Relaxed structures from a DFT study of a regular O atom near the interface of amorphous Al2O3 on amorphous InGaZnO4

They can include metastable forms and reference structures, such as a clean host or a free molecule. Learned potentials proposed many of the starting structures, and made any amorphous part.

A reaction's end (Al52Ga20HIn20O158Zn20, charge +1), relaxed in r2SCAN:
271
Lattice="11 0 0 0 11 0 0 0 25.6374" pbc="T T T"
O 7.59 9.492 0.248
Ga 8.346 3.807 0.308
O 0.308 9.927 0.255
Zn 6.901 0.249 0.649
In 2.453 3.964 0.609
Zn 3.643 0.517 0.717
O 5.746 7.158 0.693
O 5.781 3.233 1.131
Ga 5.699 5.289 1.15
O 8.946 5.387 1.088
In 3.587 7.524 1.101
O 1.39 7.713 1.138
In 9.431 9.114 1.104
O 3.829 5.39 1.245
In 10.931 6.171 1.185
O 3.078 2.222 1.614
O 9.029 2.699 1.614
O 3.358 9.746 1.562
Zn 10.925 2.874 1.69
O 0.402 0.978 1.755
Zn 1.491 9.628 1.858
O 5.575 0.336 2.108
O 0.883 4.464 2.2
Ga 5.765 2.098 2.541
O 9.681 7.536 2.562
O 8.845 10.548 2.587
O 6.401 5.522 2.909
Zn 8.459 5.811 2.98
O 4.362 7.689 3.106
Ga 10.428 0.298 3.151
Ga 2.865 2.01 3.421
In 4.375 9.889 3.428
Zn 8.797 2.83 3.54
O 0.454 9.711 3.522
O 1.117 6.7 3.711
O 7.12 1.948 3.784
O 4.604 2.677 3.886
Ga 1.324 4.848 3.998
Ga 10.795 7.954 3.992
O 2.949 0.32 4.07
Zn 5.013 4.694 4.075
O 9.299 4.522 4.247
O 1.637 2.962 4.347
Zn 2.937 7.106 4.311
In 6.105 7.366 4.308
O 6.184 9.446 4.331
In 7.622 10.934 4.391
O 10.041 1.482 4.475
O 3.2 5.16 4.579
O 7.982 6.917 5.036
Zn 1.698 10.153 5.02
O 3.077 8.825 5.155
Ga 5.711 2.35 5.512
Zn 0.075 2.785 5.635
O 6.204 4.149 5.554
O 10.733 8.068 5.789
O 8.923 10.127 5.807
O 0.791 4.81 5.875
In 8.276 4.985 5.975
O 6.668 0.906 6.066
O 5.117 6.778 6.104
In 2.748 3.958 6.345
O 4.111 2.248 6.55
Zn 0.319 6.449 6.732
In 8.756 8.211 6.705
O 0.987 10.665 6.754
In 3.974 8.248 6.971
In 9.937 0.412 7.078
Zn 2.75 0.839 7.107
O 9.704 2.536 7.115
O 1.46 2.451 7.158
Zn 5.639 5.337 7.387
O 9.44 6.233 7.393
O 4.217 10.342 7.377
O 1.848 7.538 7.586
O 7.43 4.432 7.813
O 7.007 8.764 7.803
Ga 0.903 9.132 7.821
In 6.383 10.804 7.793
O 3.962 4.458 7.978
O 8.368 0.359 8.504
In 8.027 2.554 8.549
Ga 4.347 2.68 8.517
O 10.177 8.904 8.454
O 6.016 1.879 8.646
In 0.226 3.052 8.768
Zn 8.538 5.524 9.034
O 3.288 1.136 9.098
O 4.218 8.264 9.095
O 10.87 0.991 9.276
O 5.913 6.055 9.284
O 1.955 9.68 9.325
Ga 3.864 10.154 9.278
Zn 2.256 7.524 9.577
O 9.451 3.836 9.65
In 6.319 8.101 9.666
O 5.642 10.399 9.941
Zn 1.575 0.477 9.971
O 1.649 3.891 9.999
Ga 9.991 7.945 10.065
O 8.316 7.09 10.21
O 4.496 3.377 10.368
Ga 4.685 5.243 10.36
O 0.466 6.923 10.373
In 9.321 0.221 10.483
Zn 5.964 1.403 10.572
O 7.897 1.769 10.69
O 3.177 6.346 10.785
Ga 2.831 2.976 11.167
O 9.751 9.362 11.275
O 2.074 1.366 11.575
In 1.198 5.327 11.605
In 9.141 3.071 11.706
O 3.413 9.33 11.777
O 5.405 5.889 12.03
Zn 7.488 6.373 11.974
Ga 4.22 7.476 11.969
O 5.923 8.418 11.978
O 5.149 1.221 12.278
O 10.968 3.661 12.291
Zn 5.072 10.302 12.261
O 10.064 1.014 12.444
O 8.105 4.666 12.466
O 2.801 4.16 12.553
Ga 0.866 1.241 12.925
Ga 9.81 8.924 13.078
O 8.31 7.773 13.245
Ga 2.299 9.124 13.266
Zn 4.33 4.838 13.429
O 0.552 8.278 13.391
O 3.237 7.362 13.494
O 0.583 5.613 13.639
Ga 5.943 2.013 13.688
O 7.81 2.2 13.752
Ga 6.693 8.456 13.794
O 1.498 10.753 13.824
O 5.87 3.817 14.022
O 6.276 10.214 14.049
Al 0.05 3.998 14.089
Al 7.721 4.091 14.086
O 0.775 2.369 14.338
O 9.517 9.999 14.539
Al 0.652 6.998 14.63
In 9.315 1.111 14.776
O 9.408 3.825 14.857
O 7.441 5.603 15.064
O 3.087 9.255 15.074
O 5.72 7.627 15.228
O 4.112 5.704 15.32
Al 3.628 7.529 15.305
O 5.338 1.461 15.387
O 10.203 7.275 15.584
Al 1.906 10.463 15.568
O 1.966 6.786 15.743
Al 6.197 10.939 15.662
O 3.051 3.386 15.771
Al 5.802 5.731 15.839
O 0.669 4.251 15.998
Al 2.447 5.046 16.047
Al 8.649 6.518 16.031
Al 9.817 9.02 16.019
Al 1.377 2.503 16.059
O 7.844 0.321 16.217
O 2.228 0.991 16.285
O 8.178 8.279 16.323
O 0.452 9.704 16.347
Al 4.589 2.778 16.39
O 10.498 1.882 16.511
Al 9.784 3.585 16.674
O 5.719 4.135 16.781
O 5.529 9.771 16.789
Al 6.513 8.246 16.929
O 8.054 2.84 17.235
O 8.93 5.178 17.194
O 3.95 7.684 17.266
O 6.642 6.421 17.38
Al 7.265 4.364 17.612
O 2.728 10.188 17.724
Al 7.898 1.175 17.767
O 2.504 5.209 17.824
Al 4.181 9.328 17.833
O 4.281 1.961 17.913
O 1.528 2.591 18.036
Al 2.627 1.064 18.127
Al 0.977 9.61 18.058
Al 2.707 6.888 18.282
O 10.319 3.539 18.492
O 1.357 7.968 18.526
O 6.479 0.564 18.636
Al 10.873 1.803 18.632
Al 1.156 4.309 18.645
O 10.181 9.122 18.559
O 6.762 8.54 18.706
O 0.856 0.221 18.83
O 9.306 0.843 18.774
O 0.133 5.764 18.91
Al 7.213 6.83 19.143
Al 9.463 5.071 19.21
O 7.469 4.759 19.328
O 8.949 6.854 19.334
Al 10.7 7.467 19.27
Al 5.114 1.547 19.453
O 4.557 9.368 19.625
Al 9.478 10.325 19.661
Al 6.384 10.004 19.777
O 3.325 0.929 19.882
O 3.444 6.772 19.895
O 1.891 4.232 20.337
O 5.954 6.425 20.337
O 0.444 1.928 20.446
O 5.981 2.824 20.47
O 7.987 10.201 20.516
Al 0.978 0.207 20.714
Al 6.176 4.658 20.75
Al 4.834 7.79 20.711
O 5.558 0.384 20.867
O 9.775 4.722 20.943
O 2.09 9.764 20.862
Al 3.763 10.516 20.916
Al 2.934 5.511 21.005
O 0.11 7.505 21.003
O 10.447 10.382 21.092
Al 1.3 3 21.479
O 6.188 8.794 21.468
O 4.385 4.627 21.557
Al 6.604 1.665 21.826
Al 0.048 5.808 21.804
Al 1.672 8.179 21.779
O 3.629 8.16 22.028
O 1.817 6.274 22.138
Al 7.588 9.623 22.133
O 8.268 2.353 22.271
O 7.193 4.883 22.285
Al 8.877 4.21 22.387
O 1.013 0.479 22.535
O 2.716 2.44 22.499
O 0.447 3.976 22.644
O 3.869 10.902 22.738
Al 4.164 3.375 22.755
Al 10.619 10.25 22.879
O 6.956 0.103 22.995
O 9.056 9.094 22.998
O 5.62 2.482 23.13
O 9.785 5.957 23.094
Al 2.485 0.828 23.314
O 0.776 8.864 23.286
Al 6.605 5.751 23.717
O 4.977 6.314 23.745
Al 4.148 7.845 23.66
Al 5.337 10.779 23.726
Al 9.279 7.482 23.775
Al 8.757 1.74 23.882
O 10.037 0.545 24.199
O 9.332 3.556 24.215
O 7.568 7.171 24.191
Al 0.117 3.952 24.337
O 5.362 9.079 24.274
O 4.013 3.873 24.514
H 4.234 4.847 24.477
O 2.828 8.014 24.772
O 2.195 0.57 24.99
Al 5.855 2.665 24.984
Al 1.049 8.396 25.027
O 5.165 0.891 25.113
O 6.723 4.55 25.063
O 7.54 1.919 25.175
O 0.976 5.183 25.231
O 10.254 7.694 25.246
Al 6.582 8.217 25.25
O 0.604 2.607 25.378
Al 0.486 0.756 25.531

A reaction's end (Al52Ga20HIn20O158Zn20, charge +1), relaxed in r2SCAN:
271
Lattice="11 0 0 0 11 0 0 0 25.6374" pbc="T T T"
Ga 8.313 3.74 0.328
O 7.609 9.529 0.269
O 0.289 9.924 0.254
In 2.561 3.95 0.503
O 5.718 7.187 0.635
Zn 6.899 0.291 0.653
Zn 3.627 0.523 0.719
Ga 5.706 5.308 1.144
O 8.959 5.335 1.074
In 3.576 7.536 1.132
O 1.388 7.715 1.122
In 9.44 9.108 1.133
O 5.862 3.264 1.177
In 10.95 6.139 1.165
O 3.842 5.416 1.262
O 3.109 2.225 1.614
O 9.08 2.653 1.617
O 3.364 9.752 1.571
Zn 10.983 2.878 1.675
O 0.432 0.964 1.762
Zn 1.493 9.653 1.851
O 5.611 0.34 2.146
O 0.929 4.468 2.176
Ga 5.794 2.107 2.564
O 9.696 7.508 2.559
O 8.865 10.542 2.612
O 6.418 5.571 2.9
Zn 8.473 5.789 2.957
O 4.384 7.708 3.116
Ga 10.446 0.303 3.162
Ga 2.884 2.019 3.417
In 4.386 9.902 3.443
Zn 8.838 2.822 3.536
O 0.465 9.704 3.519
O 1.153 6.71 3.7
O 7.152 1.963 3.805
O 4.623 2.685 3.897
Ga 1.366 4.856 3.97
Ga 10.815 7.942 3.987
O 2.955 0.33 4.077
Zn 5.042 4.703 4.06
O 9.309 4.524 4.245
O 1.659 2.974 4.342
Zn 2.965 7.113 4.329
In 6.125 7.377 4.327
O 6.187 9.455 4.36
In 7.625 10.94 4.394
O 10.075 1.476 4.504
O 3.231 5.168 4.575
Zn 1.702 10.156 5.02
O 7.993 6.927 5.066
O 3.086 8.836 5.163
Ga 5.729 2.366 5.523
Zn 0.097 2.822 5.632
O 6.22 4.166 5.552
O 10.744 8.07 5.783
O 8.927 10.129 5.807
O 0.818 4.828 5.857
In 8.296 4.99 5.978
O 6.682 0.92 6.076
O 5.12 6.79 6.114
In 2.769 3.972 6.341
O 4.126 2.261 6.558
Zn 0.338 6.457 6.73
In 8.773 8.217 6.714
O 0.992 10.677 6.755
In 9.943 0.446 7.036
In 3.979 8.261 6.981
Zn 2.758 0.853 7.106
O 9.716 2.567 7.11
O 1.474 2.469 7.158
Zn 5.651 5.349 7.389
O 9.464 6.233 7.402
O 4.229 10.354 7.382
O 1.855 7.554 7.593
O 7.439 4.442 7.816
O 7.024 8.775 7.819
Ga 0.906 9.148 7.829
In 6.397 10.812 7.797
O 3.973 4.469 7.985
O 8.389 0.377 8.489
In 8.037 2.564 8.55
Ga 4.357 2.689 8.521
O 10.185 8.904 8.463
O 6.025 1.888 8.654
In 0.235 3.064 8.766
Zn 8.553 5.529 9.036
O 3.295 1.147 9.101
O 4.225 8.275 9.104
O 10.882 1.007 9.277
O 5.92 6.064 9.289
O 1.963 9.692 9.331
Ga 3.873 10.168 9.28
Zn 2.26 7.535 9.584
O 9.459 3.84 9.657
In 6.325 8.108 9.672
Zn 1.583 0.491 9.973
O 1.654 3.898 10.007
O 5.648 10.408 9.951
Ga 9.997 7.946 10.071
O 8.324 7.089 10.218
O 4.501 3.383 10.375
Ga 4.688 5.249 10.357
O 0.474 6.929 10.387
In 9.333 0.221 10.469
Zn 5.973 1.411 10.578
O 7.906 1.766 10.689
O 3.181 6.349 10.788
Ga 2.836 2.982 11.171
O 9.749 9.365 11.279
O 2.083 1.371 11.584
In 1.2 5.33 11.612
In 9.147 3.07 11.707
O 3.414 9.33 11.785
O 5.408 5.89 12.034
Zn 7.492 6.369 11.975
Ga 4.221 7.478 11.973
O 5.924 8.419 11.982
O 5.153 1.223 12.281
O 10.973 3.657 12.299
Zn 5.076 10.305 12.256
O 10.066 1.011 12.445
O 8.107 4.662 12.471
O 2.799 4.161 12.562
Ga 0.866 1.244 12.925
Ga 9.807 8.927 13.081
O 8.31 7.772 13.252
Ga 2.299 9.123 13.269
Zn 4.333 4.84 13.427
O 0.549 8.28 13.399
O 3.237 7.361 13.498
O 0.577 5.612 13.645
Ga 5.943 2.011 13.694
O 7.809 2.199 13.76
Ga 6.69 8.452 13.797
O 1.497 10.753 13.824
O 5.869 3.816 14.03
Al 0.047 3.996 14.096
Al 7.721 4.088 14.091
O 6.274 10.21 14.055
O 0.758 2.36 14.349
O 9.513 9.996 14.548
Al 0.647 6.998 14.636
In 9.319 1.109 14.776
O 9.405 3.826 14.867
O 7.438 5.599 15.07
O 3.081 9.252 15.084
O 5.716 7.621 15.234
O 4.106 5.7 15.324
Al 3.623 7.524 15.309
O 5.335 1.456 15.391
O 10.2 7.274 15.592
Al 1.897 10.46 15.566
O 1.962 6.783 15.748
Al 6.196 10.934 15.666
O 3.044 3.381 15.774
Al 5.797 5.721 15.84
O 0.666 4.249 16.004
Al 8.647 6.514 16.036
Al 9.811 9.017 16.028
Al 1.37 2.5 16.066
Al 2.443 5.043 16.05
O 7.841 0.321 16.221
O 2.217 0.986 16.291
O 8.172 8.273 16.337
Al 4.583 2.773 16.389
O 0.449 9.699 16.352
O 10.491 1.88 16.524
Al 9.777 3.583 16.682
O 5.712 4.128 16.785
O 5.528 9.766 16.796
Al 6.503 8.233 16.936
O 8.047 2.842 17.247
O 8.925 5.178 17.203
O 3.946 7.68 17.276
O 6.631 6.408 17.388
Al 7.255 4.365 17.621
O 2.723 10.187 17.735
Al 7.893 1.176 17.769
O 2.502 5.205 17.828
Al 4.175 9.326 17.832
O 4.271 1.954 17.911
O 1.524 2.589 18.042
Al 2.619 1.061 18.13
Al 0.976 9.607 18.063
Al 2.705 6.881 18.294
O 10.315 3.539 18.499
O 1.359 7.967 18.543
O 6.472 0.564 18.637
Al 10.865 1.801 18.633
O 10.178 9.118 18.558
Al 1.155 4.307 18.651
O 6.737 8.521 18.719
O 0.847 0.219 18.836
O 9.296 0.842 18.782
O 0.131 5.764 18.913
Al 9.46 5.071 19.211
Al 7.205 6.812 19.153
O 7.46 4.766 19.338
O 8.942 6.855 19.335
Al 10.693 7.464 19.27
Al 5.101 1.547 19.451
O 4.55 9.369 19.629
Al 9.474 10.319 19.659
Al 6.375 10.007 19.767
O 3.324 0.928 19.886
O 3.447 6.752 19.909
O 1.899 4.229 20.341
O 5.967 2.835 20.448
O 5.945 6.415 20.361
O 0.435 1.929 20.451
O 7.978 10.176 20.504
Al 0.963 0.21 20.721
Al 4.83 7.793 20.697
Al 6.161 4.65 20.771
O 5.56 0.382 20.869
O 9.766 4.728 20.944
O 2.077 9.768 20.866
Al 3.753 10.516 20.921
Al 2.936 5.496 21.031
O 0.095 7.503 21.006
O 10.434 10.383 21.095
Al 1.294 3.002 21.482
O 6.174 8.785 21.494
O 4.374 4.631 21.667
Al 6.609 1.678 21.794
Al 0.036 5.807 21.814
Al 1.646 8.181 21.773
O 3.62 8.181 22.011
O 1.813 6.284 22.144
Al 7.586 9.621 22.129
O 8.267 2.363 22.243
O 7.189 4.882 22.3
Al 8.884 4.193 22.388
O 1 0.471 22.544
O 2.692 2.433 22.501
O 0.432 3.987 22.639
O 3.865 10.897 22.752
Al 4.143 3.342 22.861
Al 10.603 10.258 22.885
O 7.003 0.125 22.989
O 9.053 9.099 22.996
O 5.615 2.41 23.1
O 9.761 5.968 23.093
Al 2.471 0.83 23.324
O 0.763 8.861 23.288
Al 4.131 8.056 23.649
Al 6.676 5.755 23.736
O 4.979 6.411 23.71
Al 5.367 10.876 23.71
Al 9.281 7.498 23.774
Al 8.711 1.731 23.868
H 4.373 5.719 24.035
O 10.005 0.545 24.195
O 9.321 3.549 24.202
O 7.543 7.223 24.17
Al 0.108 3.932 24.338
O 5.4 9.153 24.263
O 4.097 3.657 24.612
O 2.836 8.044 24.773
O 2.181 0.537 24.993
Al 5.727 2.712 25
Al 1.036 8.403 25.031
O 6.704 4.614 25.084
O 5.175 0.885 25.153
O 7.5 1.978 25.169
O 1.001 5.162 25.203
O 10.243 7.688 25.252
Al 6.595 8.279 25.266
O 0.601 2.584 25.36
Al 0.471 0.751 25.529

A reaction's end (Al52Ga20HIn20O158Zn20, charge +1), relaxed in HSE06:
271
Lattice="11 0 0 0 11 0 0 0 25.6374" pbc="T T T"
O 0.266 9.911 0.232
Ga 8.316 3.741 0.301
O 7.603 9.512 0.264
In 2.571 3.953 0.495
Zn 6.864 0.269 0.615
O 5.702 7.191 0.599
Zn 3.621 0.529 0.703
O 8.974 5.333 1.037
Ga 5.695 5.314 1.124
In 10.956 6.127 1.138
In 3.574 7.546 1.109
O 1.385 7.704 1.093
In 9.429 9.092 1.122
O 5.851 3.26 1.163
O 3.836 5.429 1.232
O 3.08 2.232 1.604
O 9.07 2.674 1.603
Zn 10.98 2.865 1.64
O 3.353 9.745 1.555
O 0.412 0.945 1.727
Zn 1.48 9.655 1.82
O 5.569 0.351 2.098
O 0.915 4.463 2.174
Ga 5.802 2.098 2.548
O 9.706 7.497 2.532
O 8.873 10.499 2.631
O 6.402 5.591 2.877
Zn 8.46 5.775 2.907
Ga 10.443 0.294 3.138
O 4.387 7.723 3.093
Ga 2.896 2.013 3.409
In 4.385 9.91 3.41
Zn 8.825 2.815 3.527
O 0.471 9.701 3.502
O 1.164 6.705 3.688
O 7.147 1.922 3.792
O 4.635 2.673 3.881
Ga 1.377 4.851 3.959
Ga 10.825 7.935 3.953
O 2.959 0.32 4.055
Zn 5.049 4.695 4.051
O 9.239 4.535 4.232
O 1.69 2.973 4.348
Zn 2.974 7.111 4.307
In 6.111 7.405 4.32
O 6.189 9.476 4.31
O 10.092 1.5 4.445
In 7.645 10.931 4.418
O 3.237 5.164 4.568
Zn 1.704 10.14 5.007
O 7.958 6.963 5.079
O 3.093 8.827 5.159
Ga 5.729 2.353 5.515
O 6.215 4.152 5.54
Zn 0.105 2.786 5.631
O 10.726 8.06 5.744
O 0.82 4.819 5.835
O 8.933 10.153 5.849
In 8.256 5.033 5.952
O 6.687 0.918 6.084
O 5.127 6.81 6.109
In 2.765 3.952 6.315
O 4.131 2.25 6.547
Zn 0.333 6.458 6.694
In 8.78 8.222 6.702
O 1.004 10.664 6.758
In 3.975 8.264 6.968
In 9.958 0.4 7.127
Zn 2.769 0.854 7.105
O 9.741 2.503 7.134
O 1.478 2.473 7.162
Zn 5.636 5.348 7.39
O 9.455 6.247 7.373
O 4.255 10.348 7.366
O 1.857 7.557 7.588
O 7.452 4.442 7.791
O 7.056 8.791 7.835
Ga 0.933 9.149 7.842
In 6.42 10.816 7.806
O 3.965 4.451 7.945
O 8.39 0.382 8.54
In 8.047 2.568 8.54
Ga 4.365 2.692 8.512
O 10.21 8.91 8.461
O 6.04 1.904 8.66
In 0.24 3.037 8.77
Zn 8.573 5.532 9.008
O 3.308 1.144 9.089
O 4.24 8.279 9.079
Ga 3.897 10.171 9.246
O 10.897 0.988 9.312
O 5.911 6.059 9.295
O 1.996 9.693 9.331
O 9.462 3.832 9.637
Zn 2.268 7.533 9.581
In 6.322 8.097 9.653
O 5.651 10.409 9.937
Zn 1.614 0.481 9.995
O 1.623 3.902 10.013
Ga 9.998 7.963 10.074
O 8.333 7.089 10.207
O 4.476 3.401 10.357
Ga 4.693 5.258 10.386
O 0.473 6.946 10.404
In 9.346 0.248 10.519
Zn 6 1.399 10.577
O 7.93 1.784 10.709
O 3.193 6.371 10.793
Ga 2.82 3.001 11.163
O 9.745 9.376 11.291
O 2.076 1.392 11.597
In 1.196 5.344 11.618
In 9.147 3.109 11.698
O 3.408 9.327 11.829
O 5.405 5.899 12.047
Zn 7.497 6.377 11.974
Ga 4.217 7.487 11.993
O 5.918 8.42 11.983
O 5.189 1.225 12.286
O 10.947 3.708 12.3
Zn 5.061 10.31 12.277
O 10.08 1.032 12.484
O 2.805 4.192 12.535
O 8.082 4.659 12.477
Ga 0.884 1.242 12.959
Ga 9.802 8.917 13.09
O 8.297 7.781 13.251
Ga 2.294 9.115 13.304
Zn 4.329 4.846 13.44
O 0.542 8.28 13.424
O 3.24 7.357 13.521
Ga 5.944 2.017 13.712
O 0.612 5.617 13.662
O 7.806 2.205 13.793
Ga 6.678 8.452 13.801
O 1.499 10.75 13.855
O 5.865 3.819 14.045
Al 0.05 4.011 14.096
Al 7.721 4.089 14.101
O 6.261 10.204 14.071
O 0.82 2.412 14.331
O 9.504 9.991 14.553
Al 0.648 6.995 14.657
In 9.291 1.094 14.782
O 9.412 3.855 14.863
O 7.434 5.593 15.084
O 3.07 9.241 15.105
O 5.718 7.615 15.241
O 4.103 5.697 15.342
Al 3.618 7.515 15.326
O 5.326 1.454 15.399
O 10.186 7.264 15.593
Al 1.894 10.45 15.6
Al 6.184 10.932 15.677
O 3.045 3.384 15.793
Al 5.794 5.711 15.848
O 1.958 6.779 15.773
O 0.663 4.251 16.029
Al 9.805 9.005 16.021
Al 1.368 2.506 16.062
Al 2.439 5.039 16.067
Al 8.634 6.509 16.053
O 7.827 0.32 16.225
O 2.206 0.989 16.297
Al 4.579 2.771 16.401
O 8.17 8.268 16.351
O 0.434 9.688 16.363
O 10.479 1.88 16.475
Al 9.782 3.582 16.672
O 5.711 4.122 16.796
O 5.522 9.759 16.802
Al 6.495 8.225 16.938
O 8.05 2.839 17.245
O 8.923 5.17 17.212
O 3.942 7.675 17.282
O 6.635 6.401 17.387
Al 7.258 4.359 17.62
O 2.707 10.179 17.719
Al 7.889 1.176 17.769
O 2.496 5.201 17.84
Al 4.163 9.323 17.827
O 4.263 1.946 17.916
O 1.51 2.58 18.043
Al 2.609 1.058 18.129
Al 0.962 9.597 18.072
Al 2.696 6.878 18.291
O 10.312 3.531 18.493
O 6.47 0.563 18.638
Al 10.867 1.8 18.646
Al 1.142 4.303 18.642
O 1.352 7.96 18.55
O 10.178 9.109 18.572
O 6.717 8.505 18.721
O 0.842 0.212 18.838
O 9.301 0.839 18.767
O 0.121 5.757 18.916
Al 9.452 5.066 19.204
Al 7.198 6.8 19.152
O 7.449 4.762 19.336
O 8.935 6.846 19.33
Al 10.684 7.456 19.274
Al 5.094 1.536 19.449
O 4.537 9.37 19.619
Al 9.475 10.322 19.652
Al 6.367 9.998 19.766
O 3.317 0.914 19.878
O 3.45 6.747 19.9
O 1.892 4.227 20.333
O 5.956 2.831 20.442
O 5.943 6.41 20.364
O 0.437 1.923 20.451
O 7.976 10.175 20.486
Al 0.958 0.203 20.72
Al 4.828 7.79 20.681
Al 6.153 4.644 20.768
O 5.553 0.379 20.865
O 9.758 4.719 20.936
O 2.065 9.76 20.86
Al 3.741 10.503 20.912
Al 2.932 5.493 21.017
O 0.084 7.494 21.005
O 10.424 10.388 21.091
Al 1.294 3.002 21.474
O 6.17 8.797 21.467
O 4.363 4.623 21.66
Al 6.603 1.681 21.781
Al 0.032 5.796 21.8
Al 1.635 8.173 21.763
O 3.619 8.184 21.994
O 1.808 6.283 22.125
Al 7.584 9.625 22.11
O 8.256 2.365 22.229
O 7.18 4.876 22.297
Al 8.876 4.195 22.379
O 0.994 0.462 22.537
O 2.683 2.428 22.498
O 0.433 3.989 22.625
O 3.853 10.893 22.736
Al 4.136 3.334 22.853
Al 10.594 10.251 22.875
O 7.005 0.127 22.97
O 9.043 9.092 22.978
O 5.605 2.4 23.088
O 9.754 5.961 23.077
Al 2.462 0.823 23.314
O 0.751 8.852 23.275
Al 4.128 8.066 23.631
Al 6.669 5.755 23.728
O 4.978 6.418 23.685
Al 5.363 10.884 23.673
Al 8.699 1.727 23.847
Al 9.28 7.492 23.755
H 4.369 5.732 24.002
O 7.541 7.221 24.15
O 9.988 0.538 24.171
O 9.316 3.544 24.181
O 5.403 9.159 24.232
Al 0.106 3.914 24.32
O 4.095 3.648 24.601
O 2.834 8.05 24.755
O 2.169 0.525 24.979
Al 5.721 2.705 24.988
Al 1.026 8.398 25.014
O 5.168 0.879 25.122
O 7.493 1.98 25.149
O 6.699 4.622 25.082
O 1.004 5.126 25.2
O 10.238 7.68 25.232
Al 6.589 8.277 25.237
O 0.579 2.562 25.332
Al 0.456 0.738 25.503
